Relaxed structures: In0.875Ga0.125As/In0.1875Al0.8125As0.4375Sb0.5625 on In0.625Al0.375As(001)

Each layer is strained to the substrate's lattice, and an alloy is one quasirandom cell.

Bulk In0.1875Al0.8125As0.4375Sb0.5625, strained in its (001) plane (13 Al, 7 As, 3 In and 9 Sb atoms), relaxed in r2SCAN+rVV10:
32
Lattice="8.3835 0 0 0 8.3835 0 0 0 12.1827" pbc="T T T"
In 8.364 4.099 0.663
Al 0.082 0.082 0.804
Al 4.199 4.224 0.802
Al 4.075 8.376 0.928
As 2.051 0.042 2.335
Sb 6.303 0.02 2.32
Sb 2.125 4.171 2.422
Sb 6.249 4.168 2.451
Al 2.005 6.436 3.814
Al 2.103 1.963 3.915
Al 6.395 6.343 3.907
Al 6.27 2.029 4.003
As 0.014 1.946 5.287
As 0.022 6.451 5.283
As 4.171 2.005 5.363
Sb 4.189 6.331 5.356
In 8.379 4.201 6.648
Al 4.206 4.059 6.733
Al 8.379 0.005 6.83
Al 4.207 0.085 6.925
As 2.082 8.346 8.203
As 6.312 0.04 8.286
Sb 2.16 4.244 8.322
Sb 6.239 4.149 8.411
Al 2.125 6.439 9.742
Al 6.26 6.443 9.773
Al 6.374 1.934 9.893
In 2.029 1.979 9.879
Sb 0.019 6.419 11.31
As 8.305 1.93 11.398
Sb 4.172 6.362 11.413
Sb 4.269 2.048 11.504

A superlattice of the two layers (20 Al, 35 As, 3 Ga, 25 In and 13 Sb atoms), relaxed in r2SCAN:
96
Lattice="8.3835 0 0 0 8.3835 0 0 0 36.7042" pbc="T T T"
In 0.039 4.175 0.643
In 0.01 0.027 0.665
Ga 4.151 4.106 0.702
In 4.176 0.086 0.773
As 6.205 4.164 2.103
As 6.316 0.022 2.249
As 2.177 4.147 2.19
As 2.062 0.034 2.291
In 6.27 6.248 3.724
In 6.295 2.133 3.78
In 2.108 6.259 3.759
In 2.088 2.115 3.867
As 4.201 6.282 5.324
As 8.37 6.271 5.303
As 4.226 2.096 5.386
As 8.348 2.106 5.404
In 4.221 4.215 6.921
In 8.356 4.226 6.929
In 8.352 8.343 6.933
In 4.219 8.355 6.923
As 2.098 4.194 8.435
As 6.287 4.291 8.535
As 2.107 8.38 8.467
As 6.271 8.272 8.566
In 2.117 2.117 10.014
In 6.276 2.108 10.004
In 2.112 6.265 10.016
Ga 6.275 6.26 10.016
As 8.283 6.28 11.448
As 8.382 2.093 11.54
As 4.295 6.179 11.511
As 4.203 2.204 11.608
Ga 4.232 4.218 13.044
In 4.217 8.356 12.994
In 8.346 4.212 13.064
In 8.359 8.354 13.055
As 2.203 4.225 14.467
As 2.125 8.351 14.543
As 6.182 4.201 14.582
As 6.258 8.374 14.606
In 2.156 2.114 16.036
In 2.138 6.268 16.114
In 6.232 2.083 16.156
In 6.245 6.3 16.185
As 0.047 1.998 17.589
As 0.031 6.368 17.67
As 4.144 2.097 17.769
As 4.157 6.288 17.8
Al 0.116 0.026 19.069
Al 4.076 0.008 19.131
In 0.014 4.147 19.079
Al 4.169 4.185 19.121
As 2.084 0.026 20.61
Sb 6.301 0.035 20.555
Sb 2.158 4.174 20.805
Sb 6.22 4.156 20.769
Al 2.031 6.455 22.137
Al 2.109 1.934 22.22
Al 6.374 6.365 22.175
Al 6.272 2.008 22.296
As 0.014 1.936 23.585
As 0.009 6.458 23.56
As 4.178 1.993 23.672
Sb 4.205 6.34 23.681
In 8.375 4.205 24.939
Al 4.21 4.054 25.043
Al 8.375 -0.001 25.126
Al 4.211 0.086 25.244
As 2.076 8.346 26.504
As 6.317 0.042 26.592
Sb 2.155 4.245 26.631
Sb 6.244 4.148 26.725
Al 2.12 6.45 28.051
Al 6.264 6.453 28.081
Al 6.376 1.925 28.203
In 2.027 1.971 28.193
Sb 0.015 6.444 29.627
As 8.299 1.904 29.717
Sb 4.173 6.393 29.716
Sb 4.274 2.029 29.819
In 8.351 4.1 31.113
Al 4.2 4.236 31.244
Al 0.067 0.083 31.351
Al 4.083 8.377 31.467
Sb 2.124 4.179 32.841
Sb 6.296 0.021 32.914
As 2.051 0.052 32.88
Sb 6.238 4.19 32.892
Al 1.997 6.388 34.294
Al 2.111 2.036 34.404
Al 6.248 2.115 34.513
Al 6.397 6.286 34.451
As 0.017 2.092 35.747
As 0.05 6.306 35.793
As 4.153 2.159 35.868
Sb 4.153 6.232 35.853
